Relaxed structures: amorphous SiO2/HfO2 with an oxide layer of 50% In and 50% Lu

Each slab has the added oxide between SiO2 below and HfO2 above. Learned potentials melted, quenched and relaxed it. DFT then relaxed only its middle, for up to 12 steps.

A slab (Hf24In4Lu4O108Si24), relaxed in r2SCAN:
164
Lattice="10.5 0 0 0 10.5 0 0 0 29" pbc="T T F"
O 5.676 0.878 5.185
O 5.989 3.707 5.317
O 4.788 8.552 5.401
O 7.83 5.786 5.592
O 5.156 6.067 5.947
O -0.001 6.681 6.04
Si 5.198 10.013 6.004
Si 5.959 2.256 6.067
Si 6.423 5.077 6.093
O 2.629 6.923 6.079
Si 4.192 7.309 6.307
Si 8.938 6.659 6.447
O 8.448 8.192 6.44
O 2.158 2.069 6.461
O 1.403 4.589 6.456
O 8.978 0.225 6.675
O 7.445 2.252 6.69
O 3.774 10.405 6.673
Si 1.363 6.176 6.779
O 10.113 2.678 6.983
O 6.44 9.789 7.025
Si 1.163 3.161 7.143
O 4.737 2.256 7.167
Si 8.029 9.513 7.233
Si 3.377 1.341 7.257
Si 8.837 1.728 7.287
O 6.666 4.734 7.687
O 4.245 7.67 7.904
O 8.926 6.031 7.957
O 1.363 6.406 8.407
O 6.693 7.176 8.528
Si 7.486 5.762 8.641
O 1.645 3.34 8.698
O 2.813 1.052 8.754
O 8.263 9.516 8.843
O 8.643 1.626 8.895
Si 5.213 7.354 9.145
Si 2.311 2.247 9.697
Si 8.386 0.322 9.86
Si 1.113 6.892 9.917
O 4.984 5.956 10.011
O 10.288 7.817 10.077
O 7.804 5.493 10.193
O 2.382 7.798 10.316
O 4.912 8.489 10.279
O 3.628 2.881 10.39
O 7.205 0.925 10.793
O 1.311 1.632 10.789
O 0.95 5.624 10.913
O 9.458 10.214 10.925
Si 3.59 8.269 11.254
Si 9.795 8.683 11.371
Si 5.031 5.845 11.648
Si 7.978 6.27 11.609
O 8.318 7.899 11.787
Si 4.104 2.906 11.93
O 4.656 4.395 12.184
O 3.984 6.956 12.221
O 3.245 9.511 12.176
Si 6.745 1.132 12.336
O 5.25 1.835 12.317
Si 1.172 2.112 12.339
O 0.338 3.485 12.251
Si 0.25 5.082 12.28
O 6.495 6.242 12.273
O 9.157 5.505 12.362
O 0.228 8.577 12.629
O 2.75 2.549 12.775
O 6.442 10.12 12.875
O 7.747 1.935 13.304
O 0.712 1.062 13.412
O 0.85 5.739 13.609
In 4.542 9.926 13.759
Lu 1.478 9.607 14.049
Hf 7.51 8.624 14.067
O 9.307 3.754 14.648
O 6.673 3.914 14.623
O 3.116 0.431 14.704
Si 7.935 2.929 14.651
In 2.677 6.241 14.675
O 3.261 4.306 14.764
O 3.162 8.271 14.752
O 8.636 9.876 14.774
In 2.595 2.357 15.116
O 5.78 8.855 15.064
O 8.103 7.098 15.18
Lu 9.776 5.65 15.281
Lu 5.122 4.36 15.854
O 0.705 9.326 15.992
O 7.986 2.029 16.061
O 1.169 6.434 16.082
O 0.879 1.966 16.22
O 4.529 6.411 16.192
Lu 9.712 0.352 16.289
O 4.345 2.406 16.34
Hf 4.38 8.286 16.565
O 9.538 6.297 17.413
In 7.808 7.494 17.4
Hf 0.712 7.775 17.449
O 6.17 3.899 17.731
O 6.069 8.523 17.714
O 9.418 8.88 17.684
O 2.664 8.392 17.76
O 9.526 3.659 17.854
O 2.583 3.796 17.864
O 4.301 0.023 17.959
Hf 7.669 2.451 18.104
Hf 0.864 2.614 18.12
O 7.835 0.403 18.258
Hf 4.148 2.159 18.26
O 10.136 1.085 18.466
O 2.35 1.335 18.901
O 5.936 1.619 19.041
O 4.334 6.107 19.111
O 7.639 6.148 19.098
O 0.954 6.264 19.061
Hf 9.56 5.139 19.203
Hf 2.724 9.85 19.219
Hf 6.053 10.056 19.168
Hf 5.975 5.049 19.407
Hf 2.623 5.125 19.373
Hf 9.397 9.982 19.371
O 0.79 9.108 19.642
O 4.285 3.625 19.85
O 7.836 3.64 19.821
O 0.759 3.804 19.847
O 4.375 9.03 19.941
O 7.718 8.979 19.904
O 2.551 4.918 21.475
O 6.048 4.921 21.474
O 9.542 4.922 21.475
O 2.55 10.168 21.476
O 6.05 10.171 21.476
O 9.543 10.173 21.477
O 2.555 2.392 21.667
O 6.055 2.394 21.672
O 9.554 2.396 21.673
O 2.555 7.642 21.668
O 6.056 7.645 21.673
O 9.553 7.646 21.673
Hf 0.804 3.508 21.959
Hf 4.304 3.509 21.959
Hf 7.803 3.512 21.962
Hf 0.805 8.758 21.96
Hf 4.306 8.759 21.961
Hf 7.803 8.762 21.964
Hf 2.555 0.923 23.059
Hf 6.054 0.924 23.062
Hf 9.553 0.926 23.062
Hf 2.555 6.172 23.058
Hf 6.055 6.172 23.061
Hf 9.553 6.175 23.061
O 0.801 4.879 23.427
O 4.304 4.878 23.431
O 7.799 4.882 23.434
O 0.801 10.129 23.429
O 4.305 10.129 23.432
O 7.8 10.133 23.436
O 0.807 2.07 23.486
O 4.302 2.071 23.486
O 7.805 2.074 23.488
O 0.807 7.32 23.485
O 4.304 7.32 23.486
O 7.806 7.323 23.488

A slab (Hf24In4Lu4O108Si24), relaxed in r2SCAN:
164
Lattice="10.5 0 0 0 10.5 0 0 0 29" pbc="T T F"
O 0.797 4.043 5.348
O 8.543 4.627 5.324
O 10.306 6.548 5.346
O 1.223 1.496 5.356
O 3.434 2.932 5.64
O 5.775 4.204 5.585
O 0.224 9.252 5.684
Si 10.056 5 5.829
Si 1.808 2.898 5.964
Si 1.114 0.074 6.137
Si 7.151 4.893 6.148
O 6.842 6.506 6.181
O 2.092 7.518 6.177
Si 0.482 7.724 6.229
O 2.669 10.062 6.19
Si 4.738 3.371 6.542
O 4.549 8.046 6.486
Si 3.081 8.616 6.824
Si 5.918 7.465 7.117
O 5.706 2.26 7.313
O 0.391 0.531 7.505
O 10.038 4.964 7.46
O 1.788 3.089 7.602
O 7.397 4.171 7.595
O 6.677 8.809 7.599
O 8.363 1.619 7.69
O 4.088 4.281 7.739
O 0.072 7.45 7.804
Si 7.131 2.637 8.08
Si 9.507 0.617 8.312
O 5.611 6.534 8.41
O 2.691 8.867 8.39
O 8.942 9.605 8.417
Si 2.647 4.184 8.474
O 1.87 5.605 8.464
Si 0.286 5.98 8.485
Si 7.537 9.067 8.945
O 6.661 2.287 9.594
O 4.383 0.307 9.68
Si 3.342 9.544 9.738
O 10.121 0.87 9.819
O 6.95 10.308 9.805
Si 5.581 7.219 9.904
O 10.217 5.791 9.957
O 7.18 7.823 9.951
O 2.978 3.989 10.064
O 4.395 8.318 10.169
Si 5.729 1.108 10.351
O 1.936 9.908 10.593
Si 0.347 10.388 10.924
O 4.703 2.302 11.146
O 5.423 6.205 11.152
O 10.317 3.379 11.276
Si 3.473 3.295 11.439
Si 10.206 5.019 11.382
O 9.823 9.22 11.386
In 7.676 9.61 11.755
O 6.272 0.716 11.883
O 2.222 2.413 11.915
O 8.716 5.43 11.938
O 0.343 0.852 12.302
Si 0.669 2.493 12.363
O 0.841 5.471 12.412
O 6.34 8.269 12.531
Si 5.605 6.887 12.642
O 4.059 3.903 12.877
Lu 5.067 1.688 13.306
Si 8.053 5.155 13.367
O 6.567 5.827 13.472
O 7.986 3.546 13.565
O 4.251 6.975 13.565
O 8.318 9.84 13.639
O 4.021 0.08 13.734
O 1.203 7.882 13.827
O 0.491 3.05 13.858
In 10.303 9.396 14.031
In 3.034 8.883 14.125
Lu 0.605 5.925 14.4
In 3.983 5.111 14.595
O 8.855 5.974 14.554
O 6.694 1.708 14.861
Si 8.127 2.585 14.888
O 9.17 1.338 15.048
O 1.464 10.075 15.289
Hf 7.566 10.336 15.425
Lu 0.906 1.66 15.5
O 2.218 5.323 15.619
O 5.685 5.19 15.832
Lu 7.238 6.843 15.849
O 6.012 8.95 15.833
O 9.067 9.032 15.806
O 2.701 2.711 15.963
O 8.397 3.582 16.093
O 3.409 8.312 16.147
Si 4.775 8.846 16.901
Hf 2.151 4.076 17.231
O 0.369 2.849 17.272
O 7.862 0.339 17.389
O 0.445 8.114 17.427
Hf 1.997 9.394 17.424
O 0.447 0.243 17.527
O 0.389 5.354 17.524
O 7.66 5.552 17.511
O 4.088 10.217 17.521
Hf 5.819 4.316 17.687
O 7.689 8.047 17.663
O 3.894 5.079 17.768
O 4.936 2.546 17.884
Hf 9.226 4.007 17.903
Hf 9.292 9.274 17.9
O 5.124 7.784 18.072
O 7.325 3.203 18.469
O 2.419 7.88 18.838
O 2.397 2.619 18.878
Hf 4.042 1.229 18.986
Hf 0.602 6.73 19.018
Hf 7.648 1.365 19.115
Hf 0.66 1.572 19.057
Hf 3.895 6.537 19.126
Hf 7.728 6.734 19.146
O 2.244 0.075 19.419
O 9.465 2.597 19.351
O 5.849 5.532 19.488
O 9.425 7.899 19.453
O 9.273 0.083 19.57
O 5.855 0.423 19.6
O 9.27 5.392 19.55
O 2.177 5.45 19.609
O 0.547 1.341 21.212
O 4.054 1.337 21.206
O 7.559 1.337 21.207
O 0.557 6.593 21.22
O 4.063 6.592 21.212
O 7.558 6.59 21.215
O 0.554 4.067 21.41
O 4.058 4.064 21.397
O 7.557 4.062 21.406
O 0.552 9.312 21.412
O 4.053 9.312 21.405
O 7.557 9.309 21.408
Hf 2.308 5.183 21.696
Hf 5.808 5.181 21.694
Hf 9.305 5.182 21.702
Hf 2.303 10.429 21.695
Hf 5.806 10.426 21.689
Hf 9.303 10.43 21.696
Hf 0.553 2.594 22.796
Hf 4.056 2.594 22.788
Hf 7.554 2.59 22.793
Hf 0.554 7.845 22.806
Hf 4.056 7.843 22.799
Hf 7.555 7.842 22.802
O 2.303 1.302 23.163
O 5.806 1.298 23.158
O 9.301 1.299 23.169
O 2.308 3.742 23.218
O 5.802 3.74 23.219
O 9.303 3.741 23.226
O 5.806 6.548 23.172
O 9.304 6.55 23.178
O 2.313 6.551 23.171
O 2.304 8.994 23.226
O 5.805 8.992 23.222
O 9.303 8.993 23.23

A slab (Hf24In4Lu4O108Si24), relaxed in r2SCAN:
164
Lattice="10.5 0 0 0 10.5 0 0 0 29" pbc="T T F"
O 5.078 5.465 5.237
O 4.267 8.167 5.183
O 4.216 2.88 5.311
O 3.462 0.288 5.426
O 9.48 2.924 5.623
O 1.594 2.156 5.705
O 6.843 3.628 5.676
O 1.657 8.867 5.822
Si 5.261 3.991 5.936
Si 5.203 6.975 5.862
Si 3.259 9.254 5.933
Si 3.172 1.799 5.982
O 6.788 7.422 5.965
O 10.28 0.239 6.058
O 8.656 5.58 6.146
O 9.494 8.159 6.194
Si 0.085 1.847 6.255
Si 8.335 3.964 6.25
Si 0.212 9.227 6.545
Si 8.275 7.118 6.626
O 4.516 6.729 7.302
O 4.916 3.97 7.549
O 3.715 9.208 7.504
O 3.427 1.845 7.593
O 8.313 3.641 7.831
O 0.013 2.103 7.856
O 8.092 7.309 8.246
O 0.502 9.185 8.164
Si 3.869 7.798 8.302
Si 4.4 2.756 8.522
Si 9.313 2.744 8.724
O 2.362 7.375 8.729
O 5.733 1.923 8.917
O 10.46 6.579 9.009
Si 0.88 7.914 9.125
O 5.32 7.903 9.263
Si 6.941 7.478 9.488
O 8.313 1.751 9.567
O 1.6 4.729 9.681
O 3.852 3.495 9.815
O 9.783 3.879 9.769
Si 0.096 5.251 9.998
Si 6.802 2.051 10.127
O 7.082 5.988 10.184
Si 2.488 3.771 10.604
O 7.695 8.383 10.619
O 6.546 3.549 10.664
O 0.853 8.417 10.689
O 1.909 2.267 10.841
Si 6.442 5.006 11.291
O 2.714 10.129 11.313
O 6.443 1.085 11.387
O 10.262 5.787 11.47
O 5.013 5.65 11.666
Si 2.566 1.177 11.847
In 8.899 7.237 11.786
O 3 7.394 11.849
Si 2.047 8.702 11.784
O 2.698 4.62 11.957
O 4.018 1.73 12.268
Si 3.584 5.922 12.381
O 7.354 4.943 12.644
Si 5.545 1.381 12.714
O 1.526 1.202 13.095
O 1.428 9.041 13.264
O 6.126 2.679 13.492
O 5.425 0.043 13.624
O 9.311 7.446 13.742
O 9.751 0.045 13.94
Si 0.848 10.463 13.92
Si 7.076 3.94 13.959
O 3.633 5.951 13.959
O 8.479 3.368 14.523
In 10.261 6.018 15.019
O 1.156 4.482 15.124
O 6.376 4.877 15.051
O 6.449 8.485 15.11
Si 5.831 10.022 15.137
Lu 8.608 8.968 15.219
O 1.606 0.13 15.352
O 7.166 0.343 15.512
In 8.826 1.624 15.525
Hf 2.841 5.517 15.736
O 1.459 7.092 15.668
Lu 2.697 8.775 15.909
Lu 1.744 2.359 15.956
O 4.502 10.157 16.082
O 3.442 3.627 16.231
Lu 6.445 6.509 16.225
O 8.822 6.995 16.275
O 4.146 7.098 16.341
O 9.556 10.429 16.474
O 10.299 2.643 16.754
O 2.6 1.542 17.859
O 5.35 1.748 18.031
O 8.001 5.222 18.034
O 0.043 5.313 18.04
O 2.751 5.507 18.008
O 5.432 5.489 17.959
O 2.766 8.848 18.027
O 7.999 8.721 18.113
O 8.259 1.766 18.159
In 4.251 3.574 18.17
O 0.045 8.664 18.176
O 5.317 8.749 18.19
Hf 4.284 0.059 18.306
Hf 9.354 3.616 18.305
Hf 9.39 6.99 18.393
Hf 9.301 10.327 18.399
Hf 4.163 7.073 18.486
O 0.42 3.338 19.543
O 0.427 0.21 19.575
Hf 6.775 1.805 19.601
Hf 1.487 5.259 19.562
Hf 1.475 8.769 19.624
Hf 1.73 1.768 19.662
Hf 6.751 5.264 19.657
Hf 6.714 8.769 19.69
O 5.656 0.065 19.843
O 5.695 3.559 19.779
O 0.406 6.972 19.896
O 2.986 0.04 20.047
O 2.924 3.536 19.99
O 5.626 6.995 19.965
O 8.215 3.566 20.081
O 8.185 6.996 20.064
O 2.886 7.099 20.083
O 8.137 10.481 20.113
O 1.789 1.782 21.746
O 7.038 1.779 21.747
O 1.789 5.28 21.748
O 7.036 5.282 21.748
O 1.788 8.781 21.745
O 7.039 8.777 21.746
O 4.316 1.782 21.947
O 9.569 1.778 21.946
O 4.316 5.284 21.946
O 9.566 5.276 21.947
O 4.317 8.782 21.945
O 9.567 8.779 21.944
Hf 3.206 0.031 22.231
Hf 8.457 0.03 22.231
Hf 3.206 3.532 22.231
Hf 8.456 3.527 22.232
Hf 3.205 7.033 22.231
Hf 8.456 7.028 22.231
Hf 0.545 1.777 23.334
Hf 5.791 1.78 23.334
Hf 0.542 5.276 23.334
Hf 5.791 5.281 23.335
Hf 0.541 8.777 23.332
Hf 5.794 8.78 23.333
O 1.84 0.029 23.704
O 7.089 0.032 23.703
O 1.84 3.529 23.704
O 7.087 3.529 23.703
O 1.84 7.031 23.705
O 7.09 7.032 23.706
O 4.648 0.03 23.758
O 9.899 0.028 23.758
O 4.646 3.533 23.759
O 9.899 3.527 23.759
O 4.649 7.034 23.758
O 9.899 7.028 23.756

A slab (Hf24In4Lu4O108Si24), relaxed in r2SCAN:
164
Lattice="10.5 0 0 0 10.5 0 0 0 29" pbc="T T F"
O 6.141 0.869 5.237
O 5.346 5.989 5.415
O 4.824 8.987 5.358
O 8.602 1.873 5.524
O 6.362 3.542 5.463
O 3.577 0.885 5.857
Si 7.016 2.098 5.864
Si 4.957 0.007 5.965
O 0.947 1.643 5.998
O 10.083 3.88 5.987
O 9.335 6.486 6.048
Si 5.143 7.518 6.025
O 1.465 5.712 6.091
Si 9.977 2.309 6.333
Si 5.979 4.816 6.393
Si 10.425 5.354 6.543
O 6.708 7.78 6.505
O 1.809 9.721 6.649
Si 2.174 0.802 6.678
Si 7.979 6.825 6.923
O 3.753 7.246 6.888
O 7.331 5.355 7.112
Si 2.366 6.455 7.242
O 6.782 2.084 7.476
O 5.356 10.391 7.562
O 5.014 4.557 7.674
O 1.222 7.476 7.787
O 9.706 1.882 7.879
Si 1.21 9.049 7.997
O 10.347 5.186 8.159
O 8.545 7.534 8.243
Si 6.513 0.741 8.334
O 2.41 1.189 8.274
O 10.334 9.829 8.272
O 2.702 5.34 8.369
O 7.905 10.429 8.352
Si 9.359 0.531 8.713
Si 4.13 4.897 8.99
O 2.211 9.304 9.246
Si 2.626 0.315 9.633
Si 10.12 4.983 9.743
O 4.935 6.019 9.765
O 6.289 1.326 9.881
Si 8.483 7.381 9.872
O 3.597 3.768 10.042
O 8.88 4.015 9.983
O 9.669 0.929 10.243
O 4.071 0.29 10.277
O 9.822 6.54 10.328
O 0.944 4.386 10.439
O 7.244 6.579 10.453
O 8.414 8.79 10.711
O 1.658 0.904 10.753
In 7.748 2.77 11.04
Si 5.931 5.882 11.041
Si 2.41 4.231 11.093
Si 5.351 0.64 11.161
Si 0.264 0.461 11.402
O 6.236 4.339 11.486
O 6.04 9.697 11.52
O 2.789 5.653 11.748
O 0.265 9.456 11.873
Si 7.626 9.678 11.884
O 7.968 0.77 11.965
O 2.349 3.026 12.174
O 5.202 6.684 12.238
O 5.222 1.659 12.374
O 0.141 1.482 12.711
In 9.886 7.863 12.771
Si 3.814 6.131 12.964
O 8.049 3.062 13.069
O 8.928 6.154 13.249
Si 1.272 2.592 13.276
O 8.216 9.203 13.328
Lu 5.748 3.461 13.507
O 0.402 3.869 13.758
O 4.247 4.812 13.751
O 3.079 7.182 13.901
Lu 8.585 1.093 14.062
Hf 8.937 4.497 14.242
O 1.987 1.974 14.604
O 0.282 7.874 14.659
O 6.754 1.422 15.105
O 7.076 4.367 15.148
Lu 3.958 1.035 15.386
O 5.145 9.77 15.353
O 9.265 2.561 15.451
O 4.756 3.152 15.728
Lu 2.064 7.125 15.674
In 0.721 3.318 15.939
O 9.846 5.159 16.011
In 9.361 7.993 16.043
O 2.193 4.821 16.133
O 2.457 9.104 16.317
O 8.714 9.987 16.289
Hf 6.757 2.927 16.472
Hf 6.477 10.2 16.596
Hf 3.885 4.537 17.052
O 2.837 1.037 17.231
O 5.277 1.127 17.224
O 8.099 7.089 17.429
O 4.017 6.497 17.496
O 0.346 7.232 17.494
O 0.392 1.993 17.594
Si 2.452 10.012 17.613
O 7.743 1.402 17.758
Hf 9.451 5.497 17.91
Hf 9.566 0.485 17.978
O 8.053 4.054 18.063
O 5.585 3.448 18.234
O 6.208 8.997 18.231
O 0.954 9.889 18.324
O 2.932 3.482 18.455
O 3.564 9.576 18.725
Hf 4.191 1.836 18.825
O 0.393 4.591 18.861
Hf 4.219 7.721 19.083
O 9.155 9.346 19.136
Hf 7.587 7.97 19.21
Hf 1.023 2.821 19.297
Hf 0.516 8.083 19.289
Hf 7.48 2.641 19.359
O 9.421 1.734 19.721
O 9.391 6.78 19.735
O 2.336 7.179 19.699
O 5.928 1.447 19.847
O 5.943 6.861 19.791
O 2.43 1.443 19.851
O 0.659 2.767 21.429
O 4.152 2.77 21.427
O 7.66 2.767 21.426
O 0.657 8.017 21.424
O 4.152 8.019 21.424
O 7.66 8.017 21.421
O 0.661 0.24 21.618
O 4.16 0.244 21.618
O 7.662 0.242 21.619
O 0.663 5.489 21.62
O 4.16 5.493 21.619
O 7.662 5.491 21.613
Hf 2.41 1.361 21.911
Hf 5.912 1.359 21.91
Hf 9.412 1.358 21.911
Hf 2.41 6.61 21.91
Hf 5.912 6.609 21.905
Hf 9.413 6.608 21.907
Hf 0.661 4.024 23.013
Hf 4.16 4.026 23.01
Hf 7.662 4.025 23.006
Hf 0.66 9.272 23.008
Hf 4.16 9.275 23.008
Hf 7.661 9.271 23.007
O 2.41 2.734 23.383
O 5.91 2.734 23.378
O 9.411 2.731 23.381
O 2.413 5.176 23.44
O 5.914 5.175 23.433
O 9.41 5.174 23.436
O 2.408 7.983 23.379
O 5.911 7.983 23.373
O 9.41 7.98 23.376
O 2.412 10.425 23.438
O 5.911 10.423 23.436
O 9.412 10.422 23.438

A slab (Hf24In4Lu4O108Si24), relaxed in r2SCAN:
164
Lattice="10.5 0 0 0 10.5 0 0 0 29" pbc="T T F"
O 1.266 4.502 5.263
O 9.204 5.132 5.44
O 0.423 7.21 5.371
O 2.024 1.841 5.588
O 6.231 4.824 5.628
O 7.524 7.031 5.696
O 1.295 9.807 5.656
Si 0.225 5.643 5.827
O 9.134 9.117 5.811
O 6.347 9.361 5.777
O 3.734 3.728 5.972
Si 7.704 5.474 6.034
Si 2.143 3.384 6.092
Si 0.193 8.676 6.096
O 3.873 10.435 6.18
Si 2.305 0.413 6.322
Si 7.675 8.526 6.258
Si 4.957 4.532 6.656
Si 5.14 9.681 6.853
O 4.251 5.845 7.294
O 0.579 5.734 7.421
O 1.551 3.405 7.634
O 7.866 5.01 7.583
O 4.654 8.32 7.592
O 0.396 8.59 7.688
O 2.048 0.667 7.905
O 5.615 3.677 7.873
O 7.579 8.41 7.883
O 5.914 10.472 8.054
O 7.849 2.363 8.322
Si 7.139 3.821 8.402
Si 4.088 7.032 8.382
Si 1.022 4.642 8.545
O 2.556 7.418 8.732
Si 7.001 9.549 8.878
Si 1.189 8.236 9.036
O 10.195 4.136 9.298
O 8.13 0.085 9.459
Si 2.142 0.521 9.514
O 2.274 4.928 9.55
O 4.931 6.672 9.682
O 3.723 0.764 9.842
Si 7.779 1.625 9.783
O 7.502 4.4 9.899
O 1.624 9.531 9.855
O 0.327 7.211 10.01
O 6.215 1.801 10.256
O 6.419 8.903 10.273
Si 9.029 4.052 10.416
O 1.249 1.409 10.54
Si 4.67 1.737 10.722
O 8.796 2.453 10.776
O 3.954 3.211 10.815
O 8.428 7.444 10.939
Si 2.928 4.462 10.957
Si 4.542 6.973 11.222
Si 9.866 6.798 11.26
O 9.524 5.192 11.474
Si 7.127 8.157 11.557
O 3.737 8.268 11.607
O 3.778 5.628 11.705
O 1.664 4.263 11.926
Si 0.679 0.867 12.034
O 9.917 10.395 12.002
O 5.99 6.995 12.053
O 4.714 1.155 12.227
O 10.453 7.381 12.675
O 1.871 0.105 12.825
O 0.283 2.264 12.826
O 7.488 8.982 12.857
Lu 3.76 9.855 12.985
Si 1.226 3.465 13.269
Lu 9.421 9.298 13.651
Lu 4.57 2.476 13.962
O 2.58 2.953 13.986
O 5.63 4.374 14.104
In 5.286 6.45 14.236
In 1.195 6.587 14.15
O 0.692 4.543 14.393
O 4.743 8.421 14.442
O 4.473 0.522 14.798
O 3.149 6.088 14.758
O 9.605 0.526 14.917
O 7.39 9.882 15.541
O 0.22 7.623 15.582
In 2.537 4.345 15.768
O 6.848 6.345 15.778
Hf 5.469 9.694 15.803
Si 8.354 0.668 15.86
O 7.395 2.012 15.994
O 4.253 3.109 16.065
Lu 6.294 4.195 16.061
O 1.948 3.194 17.424
O 5.368 8.28 17.378
O 5.304 0.429 17.519
O 8.855 0.52 17.481
O 2.09 5.792 17.463
O 8.93 8.347 17.514
O 5.242 5.584 17.58
O 9.049 5.853 17.593
Hf 0.224 7.291 17.581
O 2.12 8.33 17.608
O 2.118 0.671 17.689
O 9.109 3.107 17.747
Hf 7.34 7.082 17.682
Hf 3.769 1.983 17.848
O 5.74 2.981 17.921
In 0.349 1.927 17.981
Hf 3.711 7.13 17.997
Hf 7.452 2.04 18.214
Hf 8.979 9.675 19.127
Hf 2.01 9.77 19.13
Hf 1.962 4.575 19.172
Hf 9.153 4.601 19.183
O 7.167 8.649 19.212
O 0.241 8.661 19.188
Hf 5.45 9.752 19.202
O 3.7 3.421 19.287
Hf 5.53 4.51 19.268
O 3.792 8.616 19.431
O 0.356 3.455 19.527
O 0.334 5.997 19.527
O 7.175 5.99 19.471
O 0.168 0.607 19.602
O 7.256 0.647 19.635
O 3.839 0.711 19.628
O 7.407 3.501 19.602
O 3.725 5.958 19.646
O 2.016 4.821 21.284
O 5.519 4.812 21.287
O 9.016 4.816 21.284
O 2.011 10.066 21.284
O 5.517 10.063 21.289
O 9.007 10.066 21.287
O 2.016 2.091 21.485
O 5.516 2.087 21.492
O 9.014 2.091 21.488
O 2.014 7.343 21.47
O 5.513 7.337 21.477
O 9.011 7.34 21.474
Hf 0.263 0.977 21.773
Hf 3.764 0.977 21.78
Hf 7.265 0.974 21.781
Hf 0.263 6.226 21.762
Hf 3.762 6.224 21.767
Hf 7.263 6.221 21.767
Hf 2.016 3.562 22.87
Hf 5.518 3.559 22.874
Hf 9.018 3.562 22.872
Hf 2.012 8.807 22.863
Hf 5.514 8.804 22.868
Hf 9.012 8.805 22.866
O 3.763 4.85 23.239
O 7.268 4.849 23.242
O 0.265 4.851 23.235
O 0.259 10.096 23.238
O 3.759 10.095 23.242
O 7.262 10.093 23.247
O 0.267 2.41 23.301
O 3.765 2.41 23.306
O 7.267 2.408 23.308
O 0.264 7.655 23.29
O 3.76 7.655 23.294
O 7.263 7.653 23.294

A slab (Hf24In4Lu4O108Si24), relaxed in r2SCAN:
164
Lattice="10.5 0 0 0 10.5 0 0 0 29" pbc="T T F"
O 4.432 2.27 5.136
O 1.666 3.479 5.253
O 6.175 0.134 5.421
O 9.395 3.806 5.48
O 7.003 2.709 5.554
O 8.606 9.774 5.805
Si 5.783 1.675 5.863
Si 3.135 2.977 5.869
O 7.207 5.324 6.096
O 6.801 7.912 6.078
O 0.163 8.031 6.128
Si 0.353 3.848 6.205
Si 7.929 3.869 6.207
Si 7.053 9.508 6.248
O 0.58 0.2 6.362
O 3.737 4.37 6.434
Si 10.016 9.482 6.545
O 2.503 6.864 6.581
O 0.433 5.36 6.821
O 2.725 1.775 6.875
Si 6.63 6.561 6.983
Si 0.928 6.899 7.034
Si 3.577 5.791 7.18
O 5.041 6.431 7.272
Si 1.262 1.297 7.364
O 0.365 2.667 7.351
O 5.627 1.62 7.498
O 8.175 3.65 7.793
O 6.676 9.743 7.821
O 9.646 9.429 8.113
O 7.392 6.573 8.428
Si 6.426 0.661 8.555
O 2.892 5.455 8.611
O 0.65 7.372 8.589
O 1.536 0.612 8.793
O 7.923 1.244 8.818
Si 8.071 2.844 9.181
Si 10.284 8.497 9.315
O 5.31 0.646 9.747
O 3.558 2.88 9.809
O 6.644 3.353 9.817
Si 3.283 4.503 9.902
Si 7.675 7.062 9.948
O 9.168 7.623 10.085
O 9.241 3.08 10.273
Si 1.344 0.307 10.363
O 0.697 9.305 10.381
O 4.728 5.11 10.457
Si 4.152 1.501 10.567
O 6.837 8.227 10.747
Si 6.21 4.547 10.801
O 1.964 4.82 10.806
O 7.364 5.706 10.803
O 2.859 0.539 10.915
O 0.262 1.183 11.174
Si 9.559 2.183 11.639
O 4.885 1.89 11.94
O 8.102 1.476 11.961
O 2.647 7.175 12.01
Si 1.978 5.703 12.164
O 6.275 4.016 12.341
Si 7.058 8.436 12.357
O 6.165 9.734 12.833
O 0.512 5.851 12.913
O 8.563 8.538 12.889
Hf 6.526 1.942 13.048
O 10.034 2.916 12.987
O 3.062 4.86 13.067
O 6.283 7.107 13.054
In 4.204 7.054 13.273
In 7.192 5.173 13.781
In 9.776 9.351 14.323
O 7.466 3.194 14.403
Si 10.446 6.091 14.439
O 4.217 8.933 14.438
Si 5.581 9.827 14.386
O 1.272 10.048 14.406
O 5.504 0.931 14.609
O 8.797 6.247 14.63
O 8.7 0.652 14.773
O 2.657 2.028 14.887
Lu 2.461 4.161 14.897
Lu 9.485 2.751 15.039
O 0.49 7.553 14.973
O 3.285 6.443 15.085
O 0.37 4.724 15.247
O 6.764 9.178 15.322
Si 1.74 0.797 15.36
O 6.223 5.884 15.488
In 2.429 8.43 15.626
O 0.446 1.374 16.155
Hf 7.463 7.403 16.151
O 4.096 4.014 16.276
O 2.646 0.01 16.52
O 8.957 8.935 16.515
Hf 7.962 0.334 16.609
Hf 4.535 5.953 16.663
Lu 4.198 1.894 16.781
O 8.473 2.307 17.075
O 6.072 0.614 17.18
O 5.824 7.57 17.256
O 3.079 7.481 17.383
O 8.58 6.801 17.761
O 2.356 2.308 18.074
Lu 1.032 0.56 18.187
O 9.315 0.257 18.294
O 1.849 5.305 18.436
O 0.807 8.907 18.369
O 5.075 5.526 18.567
Hf 9.258 8.648 18.603
O 5.038 2.229 18.784
O 7.251 9.267 18.917
Hf 8.864 2.409 19.045
Hf 1.913 7.162 18.991
O 10.055 4.126 19.075
Hf 5.899 0.333 19.175
Hf 5.443 7.702 19.221
O 4.527 9.468 19.219
Hf 1.707 3.59 19.423
O 7.468 4.034 19.387
Hf 8.751 5.589 19.445
Hf 5.347 3.968 19.739
O 0.283 1.872 19.823
O 10.333 7.04 19.809
O 7.316 1.538 19.996
O 7.152 6.847 19.997
O 3.616 7.102 20.004
O 3.49 3.716 20.257
O 1.891 0.27 21.563
O 5.393 0.274 21.563
O 8.899 0.27 21.564
O 1.89 5.52 21.564
O 5.389 5.523 21.562
O 8.899 5.521 21.564
O 1.891 2.798 21.759
O 5.388 2.801 21.756
O 8.888 2.799 21.761
O 1.887 8.048 21.763
O 5.387 8.05 21.76
O 8.885 8.047 21.762
Hf 0.139 1.685 22.047
Hf 3.639 1.687 22.047
Hf 7.137 1.688 22.048
Hf 0.137 6.935 22.05
Hf 3.636 6.938 22.049
Hf 7.136 6.937 22.05
Hf 1.89 4.272 23.148
Hf 5.388 4.273 23.147
Hf 8.892 4.272 23.148
Hf 1.888 9.523 23.149
Hf 5.388 9.523 23.148
Hf 8.889 9.521 23.149
O 0.14 0.315 23.521
O 3.638 0.318 23.52
O 7.14 0.317 23.518
O 0.141 5.566 23.523
O 3.638 5.568 23.521
O 7.139 5.566 23.519
O 0.14 3.126 23.571
O 3.64 3.126 23.573
O 7.136 3.127 23.573
O 0.136 8.375 23.573
O 3.639 8.377 23.574
O 7.134 8.376 23.576
